Relaxed point defects in MgMoO4 (P2/c)

Each is one defect in a periodic cell, named by the atoms that it adds and removes. Nearby atoms may have rearranged, and its site needn't be the most stable one. Unless it was free, the lattice is the bulk crystal's, which may come from another functional.

Y in place of one Mg atom (Mg15Mo16O64Y, charge +1), loosely relaxed in r2SCAN:
96
Lattice="9.3801 -5.7002 0.0075 -9.3801 -5.7002 -0.0075 0.0024 -5.7002 -9.7688" pbc="T T T"
O 1.426 -14.763 -9.592
O -3.362 -14.869 -9.471
O -3.347 -9.17 -9.466
O 1.333 -9.177 -9.493
O -3.552 -12.093 -9.319
O 1.175 -12.077 -9.295
O 5.843 -12.09 -9.275
O 1.162 -6.434 -9.329
Mo 2.391 -13.154 -8.582
Mg -4.677 -10.4 -8.559
Mo 2.374 -7.503 -8.55
Y 0.004 -15.946 -8.548
Mo -2.386 -13.153 -8.517
Mg 0.002 -10.395 -8.549
Mg 4.683 -10.399 -8.54
Mo -2.367 -7.503 -8.549
O -5.837 -12.091 -7.824
O -1.17 -12.076 -7.804
O 3.557 -12.094 -7.78
O -1.156 -6.434 -7.768
O -6.014 -9.17 -7.635
O -1.329 -9.176 -7.605
O 3.352 -9.17 -7.633
O -1.423 -14.764 -7.508
O 1.28 -13.717 -7.123
O 1.328 -7.962 -7.052
O -3.372 -7.953 -7.034
O 5.961 -7.904 -7.015
O -3.548 -10.714 -6.854
O 1.146 -10.732 -6.846
O 5.806 -10.688 -6.826
O 1.216 -5.084 -6.747
Mg -0.004 -12.44 -6.119
Mo -6.983 -9.605 -6.087
Mo -2.343 -9.646 -6.102
Mo 2.333 -9.638 -6.109
Mg 0.01 -6.755 -6.086
Mg -4.683 -6.709 -6.102
Mg 4.675 -6.668 -6.089
Mo 6.954 -9.617 -6.003
O -5.797 -10.691 -5.353
O -1.146 -10.721 -5.358
O 3.541 -10.703 -5.361
O -1.18 -4.998 -5.353
O -6.026 -7.937 -5.203
O -1.323 -7.949 -5.168
O 3.344 -7.915 -5.208
O 8.018 -7.939 -5.143
O -3.353 -9.159 -4.587
O 1.327 -9.153 -4.601
O -8.053 -9.148 -4.61
O 5.965 -9.147 -4.53
O 1.143 -12.101 -4.416
O -3.54 -6.396 -4.408
O 1.131 -6.371 -4.403
O 5.834 -6.379 -4.388
Mg 4.692 -10.455 -3.661
Mg -4.688 -10.378 -3.668
Mg 0.001 -10.387 -3.667
Mo -7.046 -7.474 -3.668
Mo -2.332 -7.475 -3.669
Mo 2.351 -7.441 -3.696
Mg 0.002 -4.687 -3.664
Mo 7.032 -7.44 -3.626
O -1.128 -12.07 -2.927
O -5.836 -6.396 -2.931
O -1.14 -6.4 -2.916
O 3.55 -6.38 -2.934
O 3.417 -9.148 -2.793
O -6.025 -9.159 -2.75
O -1.324 -9.148 -2.726
O -1.325 -3.453 -2.729
O 1.365 -7.939 -2.179
O 1.327 -2.248 -2.161
O -3.351 -7.936 -2.135
O 6.039 -7.915 -2.115
O 1.183 -10.698 -1.977
O -3.538 -5.003 -1.969
O 1.148 -5.02 -1.971
O 5.8 -4.991 -1.975
Mo 2.428 -9.618 -1.319
Mo -2.393 -9.605 -1.249
Mg -4.694 -6.709 -1.235
Mg 0.007 -6.739 -1.211
Mg 4.708 -6.668 -1.232
Mo -2.331 -3.937 -1.221
Mo 2.346 -3.945 -1.226
Mg -0.008 -1.054 -1.243
O -1.213 -10.783 -0.58
O -5.804 -4.988 -0.503
O -1.144 -5.032 -0.483
O 3.55 -5.014 -0.475
O 3.422 -7.905 -0.306
O -1.324 -2.261 -0.277
O 3.376 -2.253 -0.296
O -1.279 -8.015 -0.208

Y in place of one Mg atom (Mg15Mo16O64Y, atomic moments summing to 0.9 μB), loosely relaxed in r2SCAN:
96
Lattice="9.3801 -5.7002 0.0075 -9.3801 -5.7002 -0.0075 0.0024 -5.7002 -9.7688" pbc="T T T"
O 1.427 -14.764 -9.612
O -3.362 -14.859 -9.455
O -3.342 -9.17 -9.464
O 1.33 -9.177 -9.481
O -3.563 -12.083 -9.309
O 1.175 -12.087 -9.29
O 5.851 -12.092 -9.273
O 1.166 -6.43 -9.328
Mo 2.406 -13.17 -8.585
Mg -4.676 -10.403 -8.559
Y 0.016 -15.936 -8.535
Mo -2.396 -13.165 -8.512
Mg 0.006 -10.419 -8.547
Mg 4.69 -10.4 -8.538
Mo -2.357 -7.501 -8.55
Mo 2.368 -7.503 -8.544
O -5.838 -12.096 -7.821
O -1.163 -12.084 -7.807
O 3.568 -12.088 -7.783
O -1.151 -6.432 -7.765
O -6.008 -9.164 -7.65
O -1.319 -9.178 -7.613
O 3.354 -9.173 -7.629
O -1.425 -14.763 -7.495
O 1.279 -13.728 -7.126
O -3.364 -7.953 -7.037
O 1.327 -7.964 -7.047
O 5.951 -7.909 -6.998
O -3.54 -10.711 -6.856
O 1.15 -10.735 -6.843
O 5.804 -10.694 -6.822
O 1.203 -5.095 -6.739
Mg -0.001 -12.449 -6.122
Mo -6.984 -9.595 -6.081
Mo -2.335 -9.644 -6.106
Mo 2.338 -9.64 -6.108
Mg -4.684 -6.715 -6.104
Mg 0.018 -6.739 -6.082
Mg 4.673 -6.656 -6.085
Mo 6.949 -9.617 -5.997
O -5.779 -10.697 -5.358
O -1.139 -10.724 -5.362
O 3.542 -10.706 -5.356
O -1.182 -4.998 -5.345
O -6.026 -7.936 -5.193
O -1.311 -7.949 -5.178
O 3.351 -7.921 -5.21
O 8.019 -7.941 -5.134
O -3.346 -9.159 -4.596
O 1.33 -9.152 -4.604
O -8.057 -9.144 -4.592
O 5.961 -9.15 -4.518
O 1.135 -12.097 -4.417
O -3.539 -6.399 -4.41
O 1.139 -6.37 -4.396
O 5.836 -6.379 -4.385
Mg 4.694 -10.47 -3.658
Mg -4.683 -10.372 -3.664
Mg 0.005 -10.392 -3.671
Mo -7.052 -7.479 -3.662
Mo -2.321 -7.48 -3.67
Mo 2.361 -7.441 -3.698
Mg 0.004 -4.692 -3.658
Mo 7.032 -7.439 -3.62
O -1.129 -12.068 -2.925
O -5.831 -6.4 -2.926
O -1.126 -6.395 -2.913
O 3.556 -6.378 -2.933
O 3.426 -9.149 -2.8
O -6.024 -9.159 -2.736
O -1.311 -9.144 -2.74
O -1.322 -3.452 -2.724
O 1.371 -7.942 -2.185
O -3.346 -7.935 -2.142
O 6.039 -7.921 -2.109
O 1.32 -2.246 -2.147
O 1.191 -10.704 -1.99
O -3.534 -5.006 -1.967
O 1.148 -5.022 -1.963
O 5.795 -4.997 -1.963
Mo 2.433 -9.621 -1.325
Mo -2.38 -9.595 -1.249
Mg -4.688 -6.716 -1.229
Mg 0.011 -6.747 -1.207
Mg 4.717 -6.656 -1.232
Mo -2.329 -3.939 -1.217
Mo 2.345 -3.943 -1.219
Mg -0.007 -1.032 -1.238
O -1.183 -10.782 -0.572
O -5.8 -4.992 -0.505
O -1.14 -5.033 -0.483
O 3.549 -5.012 -0.468
O 3.438 -7.909 -0.318
O -1.318 -2.261 -0.28
O 3.374 -2.254 -0.288
O -1.28 -8.013 -0.209

Y in place of one Mg atom (Mg15Mo16O64Y, charge +1), loosely relaxed in HSE06:
96
Lattice="9.3801 -5.7002 0.0075 -9.3801 -5.7002 -0.0075 0.0024 -5.7002 -9.7688" pbc="T T T"
O 1.424 -14.773 -9.588
O -3.352 -14.87 -9.482
O -3.337 -9.166 -9.473
O 1.342 -9.172 -9.504
O -3.54 -12.111 -9.309
O 1.185 -12.093 -9.283
O 5.854 -12.105 -9.264
O 1.168 -6.439 -9.312
Mo 2.387 -13.161 -8.581
Mg -4.674 -10.386 -8.559
Mo 2.371 -7.504 -8.551
Y 0.004 -15.946 -8.548
Mo -2.382 -13.161 -8.518
Mg 0.002 -10.381 -8.549
Mg 4.68 -10.386 -8.54
Mo -2.366 -7.503 -8.548
O -5.848 -12.105 -7.836
O -1.18 -12.093 -7.816
O 3.545 -12.111 -7.791
O -1.162 -6.44 -7.785
O -6.023 -9.17 -7.624
O -1.337 -9.172 -7.594
O 3.342 -9.166 -7.625
O -1.421 -14.774 -7.511
O 1.284 -13.722 -7.133
O 1.337 -7.961 -7.061
O -3.362 -7.953 -7.045
O 5.972 -7.906 -7.028
O -3.537 -10.699 -6.841
O 1.156 -10.715 -6.834
O 5.815 -10.673 -6.814
O 1.214 -5.057 -6.746
Mg -0.004 -12.453 -6.119
Mo -6.985 -9.604 -6.089
Mo -2.343 -9.641 -6.103
Mo 2.333 -9.632 -6.11
Mg 0.011 -6.767 -6.089
Mg -4.684 -6.724 -6.101
Mg 4.678 -6.68 -6.09
Mo 6.957 -9.612 -6.007
O -5.806 -10.677 -5.365
O -1.157 -10.705 -5.369
O 3.53 -10.687 -5.374
O -1.193 -4.981 -5.363
O -6.037 -7.942 -5.197
O -1.332 -7.947 -5.159
O 3.336 -7.915 -5.197
O 8.008 -7.941 -5.136
O -3.344 -9.157 -4.597
O 1.336 -9.151 -4.612
O -8.042 -9.147 -4.619
O 5.976 -9.149 -4.542
O 1.154 -12.117 -4.404
O -3.531 -6.412 -4.394
O 1.142 -6.385 -4.394
O 5.846 -6.393 -4.375
Mg -4.688 -10.365 -3.668
Mg 0 -10.374 -3.666
Mg 4.691 -10.445 -3.661
Mo -7.047 -7.481 -3.669
Mo -2.331 -7.481 -3.669
Mo 2.351 -7.446 -3.696
Mg 0.002 -4.674 -3.664
Mo 7.033 -7.445 -3.626
O -1.139 -12.084 -2.936
O -5.846 -6.413 -2.945
O -1.151 -6.417 -2.927
O 3.538 -6.394 -2.948
O 3.407 -9.15 -2.78
O -6.034 -9.158 -2.74
O -1.335 -9.147 -2.718
O -1.333 -3.451 -2.717
O 1.375 -7.941 -2.186
O 1.335 -2.247 -2.171
O -3.341 -7.942 -2.141
O 6.047 -7.915 -2.126
O 1.196 -10.681 -1.966
O -3.527 -4.986 -1.955
O 1.159 -5.004 -1.96
O 5.809 -4.976 -1.963
Mo 2.425 -9.613 -1.315
Mo -2.391 -9.604 -1.247
Mg 0.007 -6.753 -1.211
Mg -4.694 -6.723 -1.236
Mg 4.706 -6.681 -1.232
Mo -2.33 -3.931 -1.219
Mo 2.346 -3.94 -1.226
Mg -0.009 -1.066 -1.24
O -1.21 -10.758 -0.581
O -5.814 -4.973 -0.515
O -1.154 -5.015 -0.495
O 3.539 -5 -0.487
O 3.411 -7.906 -0.294
O -1.334 -2.261 -0.268
O 3.365 -2.253 -0.285
O -1.282 -8.021 -0.198

Y in place of one Mg atom (Mg15Mo16O64Y, atomic moments summing to 0.9 μB), loosely relaxed in HSE06:
96
Lattice="9.3801 -5.7002 0.0075 -9.3801 -5.7002 -0.0075 0.0024 -5.7002 -9.7688" pbc="T T T"
O 1.379 -14.762 -9.662
O -3.36 -14.867 -9.478
O -3.332 -9.166 -9.477
O 1.346 -9.178 -9.489
O -3.553 -12.106 -9.313
O 1.197 -12.134 -9.259
O 5.864 -12.103 -9.268
O 1.168 -6.435 -9.316
Mo 2.442 -13.215 -8.572
Mg -4.705 -10.369 -8.57
Mg 0.025 -10.421 -8.555
Mo -2.4 -13.16 -8.519
Mg 4.675 -10.4 -8.537
Mo -2.349 -7.494 -8.548
Mo 2.36 -7.502 -8.547
Y 0.095 -15.923 -8.448
O -5.846 -12.112 -7.851
O -1.189 -12.101 -7.816
O 3.563 -12.097 -7.797
O -1.161 -6.434 -7.785
O -6.05 -9.148 -7.739
O -1.322 -9.172 -7.609
O 3.345 -9.17 -7.623
O -1.443 -14.783 -7.525
O 1.263 -13.752 -7.146
O 1.335 -7.975 -7.061
O -3.352 -7.948 -7.046
O 5.954 -7.894 -7.026
O -3.518 -10.686 -6.866
O 1.157 -10.725 -6.832
O 5.804 -10.678 -6.81
O 1.162 -5.11 -6.704
Mg 0.007 -12.474 -6.132
Mo -2.333 -9.633 -6.117
Mo 2.333 -9.637 -6.114
Mg -4.694 -6.73 -6.102
Mg 0.044 -6.732 -6.083
Mg 4.665 -6.654 -6.096
Mo -6.972 -9.577 -6.031
Mo 6.946 -9.609 -6.014
O -5.742 -10.69 -5.402
O -1.155 -10.703 -5.38
O 3.529 -10.69 -5.37
O -1.224 -4.972 -5.341
O -6.044 -7.923 -5.168
O -1.317 -7.935 -5.163
O 3.338 -7.917 -5.21
O 7.998 -7.937 -5.139
O -3.328 -9.155 -4.602
O -8.087 -9.106 -4.553
O 1.335 -9.146 -4.623
O 5.963 -9.145 -4.542
O 1.124 -12.091 -4.406
O -3.527 -6.415 -4.394
O 1.149 -6.381 -4.364
O 5.852 -6.39 -4.377
Mg 4.685 -10.462 -3.66
Mg -4.691 -10.355 -3.681
Mg -0.001 -10.378 -3.682
Mo -7.093 -7.477 -3.664
Mo -2.321 -7.48 -3.668
Mo 2.369 -7.44 -3.703
Mg 0.009 -4.671 -3.659
Mo 7.031 -7.443 -3.625
O -1.148 -12.081 -2.925
O -5.854 -6.425 -2.945
O -1.143 -6.423 -2.915
O 3.556 -6.389 -2.95
O 3.402 -9.153 -2.803
O -6.033 -9.158 -2.721
O -1.328 -9.149 -2.716
O -1.34 -3.452 -2.719
O 1.38 -7.946 -2.205
O -3.337 -7.941 -2.147
O 6.044 -7.916 -2.126
O 1.326 -2.237 -2.14
O 1.186 -10.695 -1.997
O -3.527 -4.989 -1.957
O 5.826 -4.97 -1.959
O 1.158 -5.004 -1.944
Mo 2.404 -9.618 -1.334
Mo -2.37 -9.606 -1.23
Mg 0.038 -6.761 -1.189
Mg -4.706 -6.729 -1.245
Mg 4.712 -6.67 -1.233
Mo -2.33 -3.934 -1.218
Mo 2.354 -3.941 -1.218
Mg -0.009 -1.031 -1.227
O -1.186 -10.726 -0.539
O -5.827 -4.976 -0.536
O -1.151 -5.013 -0.492
O 3.548 -5.004 -0.486
O 3.423 -7.915 -0.326
O -1.331 -2.252 -0.276
O 3.363 -2.259 -0.281
O -1.311 -7.994 -0.214
